Relaxed structures from a DFT study of a Si dangling bond (backed by three O) near the interface of SiO2 on the polar faces of 4H-SiC

They can include metastable forms and reference structures, such as a clean host or a free molecule. Learned potentials proposed many of the starting structures, and made any amorphous part.

A reaction's end (C91ClH9O63Si120), relaxed in r2SCAN:
284
Lattice="11.0972 0 0 -0.4268 11.089 0 -0.8096 0.6209 25.9901" pbc="T T T"
C 4.051 4.629 0.513
C 4.928 1.631 0.644
C 3.163 7.624 0.63
C 7.956 1.043 0.736
C 0.968 5.3 0.724
C 6.145 6.863 0.723
C 8.273 9.042 0.722
C 10.848 0.115 0.764
C 1.881 2.381 0.757
C 10.007 3.053 0.781
C 7.027 3.89 0.781
C 9.178 6.068 0.811
C 0.176 8.292 0.802
C 5.301 9.815 0.784
C 2.313 10.559 0.756
Si 3.62 2.894 1.234
Si 2.747 5.852 1.172
Si 6.59 2.175 1.347
Si 5.73 5.128 1.3
Si 4.869 8.086 1.339
Si 1.889 8.818 1.342
Si 7.027 10.326 1.28
Si 1.456 0.661 1.378
Si 0.6 3.579 1.379
Si 8.731 4.319 1.387
Si -0.231 6.586 1.43
Si 7.847 7.325 1.351
Si 9.98 9.505 1.383
Si 4.029 11.041 1.36
Si 9.629 1.367 1.492
C 2.746 5.843 3.126
C 6.589 2.151 3.235
C 3.615 2.897 3.162
C 5.723 5.11 3.199
C 7.873 7.319 3.234
C 4.871 8.074 3.221
C 1.9 8.806 3.231
C 7.028 10.314 3.196
C 4.03 11.036 3.24
C 1.464 0.669 3.258
C 9.597 1.389 3.327
C 0.614 3.609 3.258
C 8.731 4.357 3.26
C -0.225 6.572 3.285
C 9.997 9.523 3.262
Si 5.304 3.386 3.842
Si 2.336 4.125 3.818
Si 4.444 6.341 3.824
Si 1.492 7.072 3.849
Si 6.587 8.571 3.836
Si 6.165 0.43 3.861
Si 3.18 1.178 3.855
Si 0.206 1.896 3.917
Si 8.293 2.633 3.887
Si 10.441 4.845 3.888
Si 7.434 5.595 3.853
Si 9.578 7.805 3.887
Si 3.601 9.308 3.865
Si 0.615 10.027 3.88
Si 8.722 10.752 3.898
C 5.308 3.381 5.743
C 2.339 4.126 5.731
C 7.438 5.596 5.745
C 4.449 6.344 5.728
C 1.489 7.074 5.746
C 6.586 8.566 5.736
C 6.165 0.418 5.754
C 3.179 1.173 5.758
C 0.196 1.898 5.792
C 8.293 2.633 5.768
C 10.439 4.851 5.767
C 9.581 7.808 5.769
C 3.603 9.305 5.759
C 0.618 10.031 5.774
C 8.72 10.756 5.778
Si 1.477 0.67 6.402
Si 9.575 1.397 6.385
Si 6.581 2.139 6.377
Si 3.608 2.894 6.384
Si 0.635 3.63 6.379
Si 8.724 4.362 6.371
Si 5.725 5.112 6.359
Si 2.758 5.845 6.38
Si -0.22 6.579 6.37
Si 7.861 7.328 6.362
Si 4.88 8.068 6.37
Si 1.903 8.799 6.389
Si 10.007 9.533 6.398
Si 7.011 10.279 6.394
Si 4.032 11.027 6.389
C 8.728 4.361 8.248
C 5.723 5.115 8.243
C -0.216 6.584 8.247
C 7.858 7.335 8.238
C 1.475 0.673 8.291
C 9.573 1.395 8.257
C 6.578 2.13 8.259
C 3.609 2.889 8.284
C 0.64 3.631 8.258
C 2.755 5.845 8.279
C 4.882 8.067 8.265
C 1.903 8.8 8.279
C 10.007 9.538 8.282
C 7.01 10.283 8.286
C 4.03 11.024 8.286
Si 6.989 3.862 8.837
Si 9.158 6.117 8.828
Si 7.871 0.921 8.915
Si 4.878 1.655 8.937
Si 1.905 2.404 8.924
Si 10.035 3.11 8.851
Si 4.03 4.612 8.917
Si 1.049 5.349 8.911
Si 6.16 6.835 8.889
Si 3.185 7.569 8.917
Si 0.194 8.304 8.902
Si 8.293 9.049 8.904
Si 5.305 9.787 8.921
Si 2.327 10.526 8.915
Si -0.668 11.27 8.908
C 10.047 3.1 10.713
C 6.981 3.853 10.687
C 9.158 6.124 10.678
C 7.875 0.926 10.825
C 1.902 2.413 10.83
C 4.033 4.613 10.824
C 1.047 5.346 10.821
C 6.162 6.834 10.786
C 3.189 7.572 10.823
C 0.189 8.299 10.792
C 8.292 9.049 10.799
C 5.306 9.788 10.825
C 2.322 10.528 10.804
C -0.672 11.278 10.8
C 4.876 1.654 10.865
Si 8.728 4.359 11.107
Si 1.467 0.679 11.412
Si 6.602 2.168 11.447
Si 5.767 5.096 11.39
Si -0.262 6.565 11.401
Si 7.877 7.303 11.393
Si 1.891 8.803 11.421
Si 10.009 9.547 11.4
Si 7.017 10.283 11.441
Si 9.583 1.43 11.454
Si 3.595 2.904 11.497
Si 0.6 3.626 11.46
Si 2.76 5.847 11.457
Si 4.898 8.065 11.466
Si 4.017 11.002 11.477
C 8.735 4.344 12.831
C 1.471 0.68 13.27
C 5.81 5.083 13.271
C -0.289 6.537 13.303
C 7.896 7.275 13.291
C 1.873 8.8 13.296
C 10.012 9.563 13.269
C 7.017 10.284 13.331
C 9.58 1.458 13.434
C 6.616 2.181 13.375
C 0.561 3.63 13.417
C 2.778 5.862 13.363
C 4.916 8.06 13.41
C 4.015 10.985 13.399
C 3.576 2.922 13.457
Si 7.631 5.442 13.805
Si 8.35 2.883 13.886
Si 10.19 4.797 13.86
Si 4.549 6.303 13.921
Si 1.416 7.077 13.902
Si 9.592 7.819 13.852
Si 0.613 10.049 13.892
Si 8.726 10.784 13.932
Si 6.165 0.435 13.955
Si 3.159 1.15 13.964
Si 0.222 1.877 14
Si 5.339 3.411 13.951
Si 2.245 4.197 14.047
Si 6.66 8.532 13.972
Si 3.551 9.222 14.031
C 8.711 4.41 15.156
H 1.255 7.149 15.349
O 9.54 7.954 15.482
O 0.668 10.216 15.54
O 6.055 0.461 15.57
O 2.957 1.033 15.597
O 5.486 3.608 15.586
O 4.787 6.164 15.551
O 6.994 8.574 15.606
O 3.315 8.955 15.649
O 8.734 10.534 15.565
O 0.428 1.663 15.662
O 2.004 4.477 15.668
Si 8.495 9.022 16.135
Si 1.532 0.549 16.228
H 8.69 4.449 16.241
Si 5.182 4.905 16.501
Si 6.227 0.764 17.129
H 10.391 1.706 17.086
Si 2.403 5.136 17.103
O 2.443 6.752 17.096
Si 3.072 8.251 17.105
O 7.433 1.82 17.315
O 3.89 4.583 17.419
O 6.309 5.249 17.602
O 4.872 1.422 17.745
O 8.796 8.976 17.697
O 4.545 8.187 17.757
O 6.125 10.415 17.817
O 1.228 11.506 17.829
O 9.997 1.476 17.94
O 2.086 9.103 18.067
O 1.505 4.589 18.334
Si 8.613 2.15 18.375
O 8.79 3.77 18.488
Si 5.597 9.085 18.576
O 8.974 6.487 18.683
Si 8.409 7.994 18.917
Si 1.477 10.325 18.941
O 6.791 8.062 18.953
Si 4.549 2.198 19.135
Si 5.926 4.99 19.187
O 2.994 2.607 19.27
O 5.506 3.454 19.373
Si 8.744 5.072 19.455
H 4.866 5.895 19.642
O 0.062 10.02 19.648
Si 1.887 3.707 19.656
O 8.153 1.471 19.773
O 4.862 9.589 19.909
O 7.255 5.187 20.079
O 0.535 2.995 20.197
O 2.506 10.661 20.168
O 4.958 1.172 20.302
O 9.04 8.594 20.262
O 9.821 4.874 20.634
Si 4.064 10.762 20.656
H 5.481 7.045 20.849
Si 10.084 9.695 20.812
O 2.442 4.656 20.88
Si 8.664 1.174 21.274
Si -0.509 3.603 21.294
O 9.246 10.991 21.302
O 9.524 2.48 21.724
O 1.061 6.703 21.754
Cl 6.117 7.494 21.867
O -0.239 9.025 22.069
O 7.346 0.938 22.206
Si 1.659 5.253 22.18
O 4.531 10.647 22.203
O 0.418 4.22 22.496
Si 0.196 7.641 22.756
Si 5.62 11.511 23.058
O 9.972 6.791 23.2
O 2.539 5.515 23.513
O 5.207 1.55 23.825
O 1.142 7.922 24.046
O 8.837 4.458 24.094
O 4.105 3.695 24.224
O 9.764 2.034 24.318
O 3.938 8.181 24.289
O 2.389 10.117 24.336
O 8.707 10.38 24.346
O 6.159 10.638 24.293
O -0.003 11.236 24.332
O 2.614 1.584 24.367
O 5.078 5.975 24.373
O 6.701 8.239 24.388
Si 9.599 5.872 24.469
Si 3.673 5.168 24.624
Si 4.072 2.198 24.748
Si 2.44 8.562 24.772
Si 5.315 7.508 24.85
Si 7.318 9.687 24.868
Si 1.497 11.318 24.904
Si 9.634 11.63 24.892
Si 8.794 3.123 25.044
O 7.44 2.141 25.324
O -0.082 5.657 25.282
O 8.567 6.758 25.356
H 0.992 3.012 25.652
H 6.247 4.5 25.677
H -0.654 8.869 25.697
H 4.462 10.445 25.682

A reaction's end (C91ClH9O63Si120), relaxed in r2SCAN:
284
Lattice="11.0972 0 0 -0.4268 11.089 0 -0.8096 0.6209 25.9901" pbc="T T T"
C 4.056 4.63 0.505
C 4.927 1.629 0.643
C 3.166 7.623 0.621
C 7.955 1.039 0.729
C 0.967 5.3 0.722
C 6.153 6.86 0.694
C 8.271 9.024 0.695
C 10.845 0.109 0.755
C 1.881 2.38 0.753
C 10.008 3.049 0.777
C 7.028 3.888 0.771
C 9.179 6.065 0.81
C 0.179 8.287 0.796
C 5.298 9.813 0.777
C 2.312 10.558 0.751
Si 3.621 2.894 1.23
Si 2.749 5.851 1.165
Si 6.591 2.173 1.342
Si 5.734 5.127 1.289
Si 7.848 7.319 1.346
Si 4.873 8.082 1.327
Si 1.891 8.816 1.336
Si 7.028 10.319 1.263
Si 1.454 0.659 1.372
Si 0.6 3.577 1.376
Si 8.733 4.315 1.383
Si -0.23 6.584 1.43
Si 9.978 9.497 1.369
Si 4.028 11.039 1.357
Si 9.628 1.363 1.486
C 2.747 5.842 3.121
C 6.59 2.15 3.23
C 3.616 2.896 3.158
C 5.725 5.11 3.19
C 7.872 7.318 3.229
C 4.874 8.071 3.211
C 1.901 8.804 3.226
C 7.03 10.311 3.185
C 4.03 11.034 3.236
C 1.464 0.667 3.253
C 9.598 1.387 3.323
C 0.615 3.608 3.256
C 8.732 4.355 3.257
C -0.225 6.571 3.283
C 9.996 9.52 3.252
Si 5.306 3.386 3.838
Si 2.337 4.125 3.816
Si 7.435 5.593 3.85
Si 4.445 6.34 3.819
Si 1.493 7.071 3.846
Si 6.588 8.57 3.831
Si 6.167 0.428 3.855
Si 3.181 1.177 3.852
Si 0.206 1.895 3.914
Si 8.295 2.632 3.884
Si 10.442 4.843 3.886
Si 9.578 7.803 3.883
Si 3.603 9.305 3.86
Si 0.615 10.025 3.874
Si 8.722 10.75 3.892
C 6.167 0.418 5.749
C 5.31 3.381 5.74
C 2.34 4.126 5.73
C 7.439 5.596 5.742
C 4.451 6.344 5.725
C 1.491 7.074 5.744
C 6.587 8.566 5.732
C 3.181 1.173 5.756
C 0.198 1.898 5.79
C 8.294 2.632 5.766
C 10.44 4.85 5.766
C 9.582 7.808 5.766
C 3.605 9.304 5.756
C 0.619 10.03 5.77
C 8.721 10.756 5.774
Si 1.479 0.67 6.4
Si 9.576 1.397 6.384
Si 6.583 2.139 6.375
Si 3.61 2.894 6.384
Si 0.637 3.63 6.379
Si 8.725 4.362 6.371
Si 5.727 5.112 6.359
Si 2.76 5.845 6.38
Si -0.219 6.579 6.369
Si 7.862 7.328 6.361
Si 4.882 8.068 6.369
Si 1.905 8.799 6.387
Si 10.008 9.533 6.396
Si 7.013 10.279 6.393
Si 4.035 11.027 6.388
C 8.729 4.362 8.249
C 5.725 5.115 8.244
C -0.214 6.585 8.246
C 7.86 7.336 8.238
C 1.478 0.674 8.291
C 9.575 1.396 8.257
C 6.58 2.131 8.26
C 3.612 2.89 8.285
C 0.643 3.632 8.258
C 2.758 5.845 8.28
C 4.885 8.068 8.265
C 1.906 8.801 8.278
C 10.009 9.54 8.281
C 7.013 10.284 8.286
C 4.033 11.025 8.286
Si 6.991 3.863 8.841
Si 9.161 6.119 8.83
Si 7.873 0.922 8.917
Si 4.881 1.657 8.94
Si 1.909 2.406 8.926
Si 10.038 3.111 8.852
Si 4.032 4.613 8.92
Si 1.052 5.351 8.912
Si 6.163 6.835 8.891
Si 3.187 7.57 8.918
Si 0.196 8.305 8.902
Si 8.295 9.05 8.905
Si 5.307 9.788 8.923
Si 2.33 10.527 8.916
Si -0.665 11.271 8.909
C 10.05 3.102 10.715
C 6.984 3.855 10.693
C 9.161 6.126 10.68
C 7.877 0.929 10.829
C 1.907 2.416 10.835
C 4.037 4.616 10.83
C 1.051 5.349 10.824
C 6.165 6.835 10.79
C 3.192 7.573 10.826
C 0.192 8.301 10.792
C 8.294 9.051 10.801
C 5.308 9.789 10.829
C 2.326 10.53 10.805
C -0.668 11.281 10.801
C 4.879 1.657 10.871
Si 8.731 4.361 11.11
Si 1.472 0.681 11.415
Si 5.77 5.099 11.399
Si -0.258 6.567 11.403
Si 7.881 7.306 11.396
Si 1.894 8.805 11.422
Si 10.013 9.549 11.4
Si 7.019 10.286 11.447
Si 9.586 1.433 11.457
Si 6.605 2.171 11.457
Si 3.601 2.908 11.509
Si 0.603 3.628 11.463
Si 2.763 5.85 11.464
Si 4.901 8.066 11.472
Si 4.02 11.004 11.483
C 8.738 4.347 12.835
C 1.477 0.684 13.273
C 5.815 5.088 13.283
C -0.284 6.54 13.307
C 7.9 7.279 13.295
C 1.875 8.802 13.295
C 10.015 9.566 13.27
C 7.02 10.288 13.337
C 9.585 1.461 13.436
C 6.619 2.185 13.391
C 0.564 3.633 13.418
C 2.782 5.866 13.374
C 4.92 8.061 13.419
C 4.019 10.987 13.404
C 3.583 2.93 13.479
Si 7.636 5.446 13.811
Si 8.356 2.887 13.892
Si 10.195 4.801 13.862
Si 4.553 6.305 13.939
Si 1.42 7.081 13.909
Si 9.598 7.823 13.854
Si 0.617 10.052 13.892
Si 8.73 10.787 13.935
Si 6.167 0.436 13.97
Si 3.164 1.153 13.971
Si 0.226 1.88 14.001
Si 5.351 3.421 13.979
Si 6.665 8.536 13.979
Si 3.552 9.222 14.034
Si 2.241 4.204 14.061
C 8.72 4.416 15.159
H 1.26 7.157 15.357
O 9.548 7.958 15.485
O 0.668 10.217 15.54
O 6.046 0.453 15.587
O 2.962 1.029 15.604
O 5.531 3.636 15.613
O 4.788 6.165 15.573
O 7.003 8.579 15.613
O 3.3 8.944 15.644
O 8.743 10.539 15.568
O 0.434 1.665 15.664
O 1.968 4.494 15.677
Si 8.506 9.027 16.139
Si 1.535 0.547 16.229
H 8.702 4.454 16.245
Si 5.169 4.914 16.542
Si 6.231 0.774 17.144
H 10.398 1.716 17.081
Si 2.388 5.127 17.122
O 2.469 6.744 17.119
Si 3.088 8.251 17.111
O 7.446 1.828 17.297
O 3.862 4.53 17.406
O 6.232 5.311 17.699
O 4.572 8.246 17.73
O 8.811 8.982 17.701
O 4.892 1.463 17.764
O 1.232 11.503 17.83
O 10.008 1.491 17.938
O 6.133 10.443 17.861
O 2.091 9.097 18.07
Si 8.616 2.153 18.366
O 1.49 4.576 18.355
O 8.774 3.776 18.482
Si 5.611 9.097 18.609
O 8.977 6.49 18.671
Si 8.425 8.001 18.921
Si 1.484 10.321 18.939
O 6.816 8.095 18.999
Si 4.543 2.216 19.159
O 2.977 2.588 19.28
Si 5.924 5.023 19.291
O 5.47 3.495 19.43
Si 8.759 5.077 19.447
O 0.07 10.022 19.648
Si 1.849 3.667 19.669
O 8.147 1.464 19.758
O 4.884 9.585 19.953
O 7.291 5.2 20.119
Cl 4.589 6.271 20.146
O 0.493 2.946 20.199
O 2.515 10.659 20.164
O 4.958 1.177 20.317
O 9.066 8.577 20.274
O 9.841 4.87 20.618
Si 4.066 10.764 20.666
Si -1 9.695 20.814
O 2.369 4.566 20.932
Si 8.646 1.16 21.262
Si -0.536 3.581 21.298
O 9.246 10.989 21.291
O 9.474 2.481 21.726
O 1.04 6.671 21.766
O -0.221 9.028 22.07
O 7.333 0.9 22.191
Si 1.61 5.212 22.208
O 4.513 10.642 22.219
H 6.724 4.032 22.316
O 0.358 4.193 22.526
H 6.149 3.692 22.639
Si 0.193 7.636 22.755
Si 5.61 11.504 23.062
O 9.956 6.806 23.202
O 2.496 5.481 23.536
O 5.201 1.55 23.823
O 1.142 7.917 24.043
O 8.83 4.466 24.099
O 4.117 3.695 24.229
O 9.755 2.031 24.311
O 5.06 5.991 24.308
O 3.933 8.19 24.263
O 6.673 8.241 24.274
O 2.381 10.119 24.329
O 8.703 10.373 24.326
O 6.155 10.648 24.306
O -0.008 11.238 24.326
O 2.609 1.588 24.365
Si 9.586 5.882 24.47
Si 3.668 5.168 24.613
Si 4.068 2.197 24.749
Si 5.313 7.512 24.815
Si 2.438 8.563 24.761
Si 7.312 9.665 24.832
Si 1.491 11.32 24.899
Si 9.625 11.626 24.881
Si 8.79 3.124 25.038
O 7.435 2.144 25.319
O -0.097 5.669 25.281
O 8.546 6.77 25.352
H 0.991 3.012 25.648
H 6.249 4.497 25.666
H -0.65 8.86 25.691
H 4.455 10.445 25.674

A reaction's end (C91ClH9O63Si120), relaxed in r2SCAN:
284
Lattice="11.0972 0 0 -0.4268 11.089 0 -0.8096 0.6209 25.9901" pbc="T T T"
C 4.047 4.627 0.52
C 3.167 7.623 0.626
C 7.955 1.04 0.728
C 4.921 1.626 0.661
C 0.972 5.302 0.734
C 6.151 6.86 0.703
C 8.27 9.022 0.699
C 10.844 0.106 0.758
C 1.878 2.378 0.759
C 10.01 3.046 0.781
C 7.026 3.886 0.775
C 9.181 6.063 0.809
C 0.178 8.284 0.8
C 5.297 9.813 0.782
C 2.309 10.555 0.759
Si 3.614 2.891 1.245
Si 2.748 5.854 1.181
Si 6.592 2.171 1.347
Si 5.733 5.126 1.296
Si 7.85 7.317 1.349
Si 4.873 8.083 1.334
Si 1.889 8.813 1.342
Si 7.029 10.318 1.264
Si 1.45 0.657 1.377
Si 0.599 3.577 1.381
Si 8.735 4.313 1.383
Si -0.23 6.582 1.436
Si 9.977 9.494 1.373
Si 4.025 11.034 1.368
Si 9.628 1.361 1.488
C 2.748 5.842 3.13
C 6.59 2.148 3.232
C 3.614 2.894 3.166
C 5.724 5.108 3.194
C 7.872 7.315 3.231
C 4.874 8.069 3.216
C 1.9 8.802 3.23
C 7.03 10.309 3.186
C 4.029 11.031 3.243
C 1.463 0.665 3.257
C 9.597 1.385 3.324
C 0.614 3.607 3.26
C 8.732 4.354 3.257
C -0.225 6.569 3.288
C 9.995 9.518 3.255
Si 5.306 3.383 3.842
Si 2.335 4.124 3.822
Si 4.446 6.339 3.824
Si 6.588 8.568 3.833
Si 6.167 0.425 3.858
Si 3.179 1.174 3.857
Si 0.205 1.893 3.917
Si 8.295 2.63 3.886
Si 10.441 4.841 3.889
Si 7.435 5.591 3.851
Si 1.492 7.07 3.852
Si 9.578 7.801 3.886
Si 3.602 9.302 3.865
Si 0.614 10.023 3.877
Si 8.722 10.748 3.894
C 5.31 3.379 5.741
C 2.34 4.124 5.733
C 7.439 5.594 5.743
C 4.451 6.341 5.727
C 1.49 7.072 5.746
C 6.587 8.564 5.733
C 6.167 0.415 5.75
C 3.18 1.171 5.758
C 0.197 1.896 5.791
C 8.294 2.63 5.766
C 10.44 4.848 5.767
C 9.582 7.806 5.768
C 3.604 9.301 5.758
C 0.618 10.028 5.771
C 8.721 10.753 5.775
Si 1.478 0.667 6.402
Si 9.576 1.394 6.384
Si 6.583 2.136 6.376
Si 3.609 2.891 6.385
Si 0.636 3.627 6.38
Si 8.725 4.36 6.371
Si 5.727 5.109 6.36
Si 2.759 5.843 6.382
Si -0.22 6.577 6.371
Si 7.862 7.326 6.361
Si 4.882 8.066 6.37
Si 1.904 8.797 6.389
Si 10.007 9.53 6.397
Si 7.013 10.276 6.393
Si 4.034 11.024 6.389
C 8.729 4.359 8.248
C 5.725 5.112 8.242
C -0.215 6.583 8.246
C 7.86 7.333 8.236
C 1.477 0.671 8.291
C 9.575 1.393 8.256
C 6.58 2.128 8.258
C 3.611 2.887 8.283
C 0.642 3.629 8.257
C 2.757 5.843 8.279
C 4.885 8.065 8.264
C 1.905 8.798 8.278
C 10.009 9.536 8.281
C 7.013 10.281 8.284
C 4.032 11.022 8.284
Si 6.991 3.859 8.838
Si 9.16 6.116 8.829
Si 7.873 0.919 8.915
Si 4.881 1.653 8.938
Si 1.907 2.403 8.925
Si 10.037 3.108 8.852
Si 4.032 4.61 8.917
Si 1.05 5.348 8.911
Si 6.162 6.833 8.889
Si 3.187 7.568 8.917
Si 0.196 8.302 8.903
Si 8.295 9.047 8.904
Si 5.307 9.786 8.92
Si 2.329 10.524 8.916
Si -0.666 11.268 8.909
C 10.05 3.098 10.713
C 6.984 3.851 10.688
C 9.16 6.122 10.677
C 7.877 0.925 10.825
C 1.905 2.412 10.83
C 4.036 4.612 10.823
C 1.049 5.345 10.82
C 6.165 6.833 10.785
C 3.191 7.571 10.822
C 0.193 8.298 10.794
C 8.295 9.047 10.798
C 5.308 9.787 10.823
C 2.325 10.527 10.804
C -0.669 11.277 10.8
C 4.878 1.653 10.866
Si 8.731 4.357 11.107
Si 1.47 0.678 11.414
Si 5.77 5.095 11.39
Si -0.259 6.564 11.403
Si 7.88 7.302 11.393
Si 1.896 8.802 11.425
Si 10.013 9.546 11.401
Si 7.02 10.281 11.441
Si 9.586 1.429 11.455
Si 6.605 2.166 11.451
Si 3.599 2.904 11.5
Si 0.602 3.624 11.461
Si 2.761 5.846 11.456
Si 4.901 8.064 11.464
Si 4.02 11 11.479
C 8.738 4.342 12.83
C 1.476 0.68 13.271
C 5.813 5.084 13.269
C -0.286 6.537 13.306
C 7.9 7.274 13.29
C 1.878 8.8 13.3
C 10.017 9.563 13.27
C 7.021 10.282 13.327
C 9.584 1.458 13.433
C 6.619 2.179 13.383
C 0.564 3.629 13.417
C 2.779 5.862 13.359
C 4.919 8.06 13.405
C 4.019 10.983 13.4
C 3.581 2.924 13.46
Si 7.634 5.441 13.804
Si 8.353 2.883 13.888
Si 10.193 4.796 13.861
Si 4.549 6.304 13.915
Si 1.42 7.076 13.904
Si 9.595 7.819 13.855
Si 0.618 10.049 13.895
Si 8.729 10.784 13.931
Si 6.17 0.429 13.961
Si 3.164 1.151 13.963
Si 0.225 1.877 14.001
Si 5.345 3.414 13.959
Si 2.247 4.199 14.049
Si 6.663 8.531 13.969
Si 3.558 9.219 14.037
C 8.714 4.411 15.155
H 1.264 7.147 15.352
O 4.775 6.173 15.543
O 9.539 7.957 15.486
O 0.677 10.218 15.542
O 6.063 0.424 15.576
O 2.964 1.036 15.595
O 5.503 3.624 15.59
O 6.993 8.574 15.603
O 8.735 10.535 15.563
O 0.432 1.664 15.663
O 2 4.485 15.668
O 3.341 8.944 15.657
Si 8.491 9.025 16.135
Si 1.54 0.553 16.227
H 8.692 4.449 16.239
Si 5.187 4.924 16.502
Si 6.237 0.727 17.137
H 10.408 1.702 17.118
Si 2.41 5.137 17.105
O 2.45 6.754 17.105
Si 3.095 8.248 17.119
O 7.453 1.778 17.302
O 3.895 4.58 17.409
O 6.3 5.321 17.592
O 4.889 1.402 17.747
O 8.778 8.991 17.699
O 1.668 0.43 17.828
O 4.556 8.178 17.797
O 6.124 10.386 17.845
O 10.008 1.47 17.968
O 2.105 9.114 18.063
O 1.521 4.578 18.338
Si 8.611 2.144 18.371
O 8.782 3.768 18.442
O 9.046 6.5 18.626
Si 5.617 9.056 18.629
Si 8.436 7.983 18.912
Si 1.505 10.339 18.938
O 6.82 8.048 19.022
Si 4.609 2.215 19.128
Si 5.937 5.041 19.188
O 3.054 2.626 19.29
O 5.583 3.469 19.288
Si 8.781 5.084 19.391
Si 1.92 3.702 19.66
H 4.873 5.896 19.702
O 0.095 10.034 19.656
O 8.14 1.49 19.778
O 7.306 5.282 20.01
O 4.91 9.571 19.976
O 2.55 10.684 20.149
O 0.575 2.972 20.198
O 5.016 1.183 20.298
O 9.089 8.569 20.257
O 9.847 4.85 20.577
Si 4.1 10.779 20.657
Si -0.992 9.698 20.803
O 2.45 4.66 20.888
Si 8.664 1.171 21.27
Si -0.495 3.588 21.267
O 9.242 10.982 21.275
O 9.545 2.466 21.714
O 1.068 6.712 21.755
O -0.221 9.043 22.073
O 7.364 0.899 22.221
Si 1.649 5.253 22.173
O 4.526 10.673 22.219
Cl 6.423 4.057 22.311
O 0.406 4.225 22.479
Si 0.204 7.654 22.752
Si 5.626 11.518 23.073
H 5.508 3.73 23.158
O 9.98 6.809 23.202
O 2.511 5.489 23.527
O 5.193 1.543 23.858
O 1.15 7.93 24.044
O 8.894 4.464 24.11
O 9.758 2.021 24.312
O 4.104 3.69 24.259
O 5.042 5.988 24.341
O 3.938 8.196 24.268
O 6.672 8.234 24.283
O 2.393 10.128 24.34
O 8.703 10.364 24.33
O 6.153 10.644 24.315
O -0.01 11.222 24.332
O 2.593 1.592 24.379
Si 9.616 5.89 24.474
Si 3.645 5.176 24.638
Si 4.052 2.179 24.781
Si 5.311 7.513 24.827
Si 2.444 8.57 24.768
Si 7.311 9.66 24.836
Si 1.485 11.315 24.909
Si 9.623 11.617 24.884
Si 8.803 3.123 25.038
O 7.438 2.149 25.319
O -0.069 5.686 25.29
O 8.563 6.77 25.352
H 0.99 3.012 25.654
H 6.254 4.498 25.67
H -0.65 8.857 25.695
H 4.452 10.444 25.68
